Relaxed structures: P42/mnm MgF2(110) on R-3 ZnPtF6(01-12)

4 cells of MgF2(110) on 3 of ZnPtF6(01-12), with [1-11] along [20-2-1]; the film is strained by +2.9% and −2.4% in the plane and +0.6% along its normal. The learned potential PET-MAD placed the film on the substrate, for up to three pairs of terminations. DFT then relaxed up to 6 Å on each side of the interface, with the rest of the substrate held and the rest of the film rigid, and the same atoms of each slab alone.

The strained slab of P42/mnm MgF2(110) alone (96 F and 48 Mg atoms), relaxed in r2SCAN+rVV10:
144
Lattice="4.8846 5.3852 0 -9.7692 5.3852 0 0 0 33.6" pbc="T T F"
F -1.701 1.024 7.303
F -2.922 3.717 7.303
F -4.144 6.409 7.303
F -5.365 9.102 7.303
Mg -2.313 2.37 8.459
F -0.408 3.201 8.513
F -5.44 4.23 8.509
F 1.887 4.23 8.509
Mg -3.534 5.062 8.459
Mg 3.792 5.062 8.459
F -8.956 5.894 8.513
F -1.629 5.894 8.513
F -6.661 6.922 8.509
F 0.666 6.922 8.509
Mg -4.756 7.755 8.459
F -2.85 8.587 8.513
Mg 1.35 2.369 8.707
Mg -7.198 5.062 8.707
Mg 0.129 5.062 8.707
Mg -1.092 7.755 8.707
F -1.704 1.023 9.879
F -2.925 3.715 9.879
F -4.146 6.408 9.879
F -5.367 9.101 9.879
F 1.353 2.37 10.626
F -7.195 5.063 10.626
F 0.132 5.063 10.626
F -1.089 7.755 10.626
F 0.123 0.22 11.89
Mg -1.701 1.024 11.854
F -1.098 2.913 11.89
Mg -6.585 3.716 11.93
Mg -2.922 3.716 11.854
Mg 0.741 3.716 11.93
F -4.746 4.519 11.895
F 2.581 4.519 11.895
F -2.319 5.606 11.89
Mg -7.807 6.409 11.93
Mg -4.143 6.409 11.854
Mg -0.48 6.409 11.93
F -5.967 7.212 11.895
F 1.36 7.212 11.895
F -3.54 8.298 11.89
Mg -5.364 9.101 11.854
F 1.35 2.369 13.199
F -7.198 5.061 13.199
F 0.129 5.061 13.199
F -1.092 7.754 13.199
F -1.697 1.026 13.875
F -2.918 3.718 13.875
F -4.14 6.411 13.875
F -5.361 9.104 13.875
Mg -2.311 2.37 15.168
Mg 1.352 2.371 15.168
F -0.467 3.179 15.167
F -5.376 4.253 15.169
F 1.951 4.253 15.169
Mg -7.196 5.063 15.168
Mg -3.532 5.063 15.168
Mg 0.131 5.063 15.168
Mg 3.794 5.063 15.168
F -9.015 5.872 15.167
F -1.688 5.872 15.167
F -6.597 6.946 15.169
F 0.73 6.946 15.169
Mg -4.753 7.755 15.168
Mg -1.09 7.756 15.168
F -2.909 8.564 15.167
F -1.702 1.022 16.462
F -2.924 3.715 16.462
F -4.145 6.408 16.462
F -5.366 9.1 16.462
F 1.355 2.372 17.138
F -7.192 5.065 17.138
F 0.134 5.065 17.138
F -1.087 7.757 17.138
F 0.119 0.214 18.432
Mg -1.701 1.024 18.431
F -1.102 2.907 18.432
Mg -6.585 3.717 18.431
Mg -2.922 3.717 18.431
Mg 0.742 3.717 18.431
F -4.741 4.526 18.43
F 2.586 4.526 18.43
F -2.323 5.599 18.432
Mg -7.806 6.409 18.431
Mg -4.143 6.409 18.431
Mg -0.48 6.409 18.431
F -5.962 7.218 18.43
F 1.365 7.218 18.43
F -3.544 8.292 18.432
Mg -5.364 9.102 18.431
F 1.35 2.369 19.724
F -7.198 5.061 19.724
F 0.129 5.061 19.724
F -1.092 7.754 19.724
F -1.697 1.026 20.401
F -2.918 3.718 20.401
F -4.14 6.411 20.401
F -5.361 9.104 20.401
Mg -2.308 2.372 21.667
Mg 1.355 2.373 21.744
F -0.468 3.176 21.714
F -5.368 4.262 21.709
F 1.959 4.262 21.709
Mg -7.194 5.065 21.744
Mg -3.529 5.064 21.667
Mg 0.133 5.065 21.744
Mg 3.798 5.064 21.667
F -9.016 5.869 21.714
F -1.689 5.869 21.714
F -6.589 6.954 21.709
F 0.738 6.954 21.709
Mg -4.75 7.757 21.667
Mg -1.088 7.758 21.744
F -2.91 8.562 21.714
F -1.702 1.023 22.973
F -2.923 3.715 22.973
F -4.144 6.408 22.973
F -5.365 9.1 22.973
F 1.355 2.374 23.724
F -7.193 5.066 23.724
F 0.134 5.066 23.724
F -1.088 7.759 23.724
Mg -1.7 1.025 24.887
Mg -2.921 3.717 24.887
Mg -4.142 6.41 24.887
Mg -5.363 9.103 24.887
F 0.061 0.194 25.099
F -1.16 2.886 25.099
Mg -6.584 3.72 25.13
Mg 0.743 3.72 25.13
F -4.677 4.549 25.096
F 2.65 4.549 25.096
F -2.381 5.579 25.099
Mg -7.805 6.413 25.13
Mg -0.478 6.413 25.13
F -5.898 7.241 25.096
F 1.428 7.241 25.096
F -3.603 8.271 25.099
F 1.353 2.374 26.301
F -7.195 5.066 26.301
F 0.132 5.066 26.301
F -1.089 7.759 26.301
